Relaxed surfaces of Al3Ga2Rh4 (I4/mmm)

Miller indices refer to the conventional cell with roughly a = 3.0 Å, c = 27.4 Å. A slab's termination, or an adsorbate's site, needn't be the most stable one. Unless it was free, the lattice is the bulk crystal's, which may come from another functional.

A (001) slab (3 Al, 2 Ga and 4 Rh atoms), relaxed in r2SCAN:
9
Lattice="3.0375 0 0 0 3.0375 0 0 0 25.9613" pbc="T T F"
Ga 0 0 7.149
Rh 1.519 1.519 8.571
Al 0 0 10.056
Rh 1.519 1.519 11.51
Al 0 0 12.981
Rh 1.519 1.519 14.451
Al 0 0 15.905
Rh 1.519 1.519 17.39
Ga 0 0 18.812

A (001) slab (12 Al, 8 Ga and 16 Rh atoms), relaxed in r2SCAN with the first 16 atoms held:
36
Lattice="6.075 0 0 -3.0375 6.075 0 0 0 27.6066" pbc="T T F"
Rh 1.519 1.519 11.511
Rh 4.556 1.519 11.511
Rh -1.519 4.556 11.511
Rh 1.519 4.556 11.511
Al 0 0 12.981
Al 3.038 0 12.981
Al 0 3.038 12.981
Al 3.038 3.038 12.981
Rh 1.519 1.519 14.45
Rh 4.556 1.519 14.45
Rh -1.519 4.556 14.45
Rh 1.519 4.556 14.45
Al 0 0 15.918
Al 3.038 0 15.918
Al 0 3.038 15.918
Al 3.038 3.038 15.918
Ga 0.002 0.002 7.245
Ga 3.038 2.958 7.241
Ga -0.002 3.115 7.244
Rh 1.503 1.522 8.563
Rh 4.573 1.524 8.562
Rh -1.535 4.552 8.564
Rh 1.536 4.551 8.559
Al 3.039 0 9.965
Al 6.074 0 10.072
Al 0.001 3.022 10.053
Al 3.037 3.053 10.052
Rh 1.518 4.556 17.287
Rh 1.519 1.489 17.448
Rh 4.557 1.55 17.444
Rh -1.518 4.555 17.352
Ga 0.002 3.082 18.916
Ga 3.034 3.082 18.92
Ga 0.002 6.034 18.921
Ga 3.034 6.029 18.913
Ga 1.515 4.561 20.422
